Crystal record: K4SnS4 (P-43m)

This crystal was built from Cs4SnS4 (P-43m; itself a randomly generated crystal) by replacing Cs by K.

How was it computed?
The geometry is from PBE (VASP, 450 eV cutoff) under symmetry constraints. Single-point runs followed with the hybrid PBEsol0 (VASP) and rSCAN (GPAW). Values from the machine-learned potential PET-MAD-S 1.6 follow a separate relaxation.

Computing times, on virtual CPUs of a shared server
Method | k-points | One run
PBE (VASP) | 4×4×4 | not given
rSCAN (GPAW) | 4×4×4 | 2.6 min on 2 CPUs
PBEsol0 (VASP) | 2×2×2 | not given
PET-MAD-S 1.6 | n/a | under 1 s on 1 CPU
One run is the wall time to compute the 9-atom cell from scratch, at fixed geometry with those k-points, plus any analysis of its bands, orbitals and charges, which differs between methods.

The formation energy's elemental references include the S8 molecule.

Where are the atoms?
Cubic, P-43m (No. 215), with a = 6.579 Å
S 4e (0.286, 0.286, 0.714)
Sn 1b (1/2, 1/2, 1/2)
K 4e (0.215, 0.215, 0.215)

What does the calculation predict?
Property | Method and value
Band gap (eV) | PBE gives 1.81, PBEsol0 gives 3.51, rSCAN gives 2.16
Formation energy (eV/atom) | PBE gives −0.948, PET-MAD-S 1.6 gives −1.182
Volume per atom (Å³) | PBE gives 31.64, PET-MAD-S 1.6 gives 30.40
Mean static permittivity | PBE gives 10.3
Bulk modulus (GPa) | PBE gives 16, PET-MAD-S 1.6 gives 20
Harmonic-mean electron mass (m_e) | PBE gives 0.419
Mean electronic permittivity | PBE gives 3.57
Shear modulus (GPa) | PBE gives 8, PET-MAD-S 1.6 gives 11
Highest TO phonon at Γ (cm⁻¹) | PBE gives 315, PET-MAD-S 1.6 gives 328

In PBE the gap is indirect; the valence edge is mainly S p; the conduction edge is mainly S p, Sn s and S s.

What is known of its stability?
At 0 K, PBE finds no imaginary vibration at the zone centre.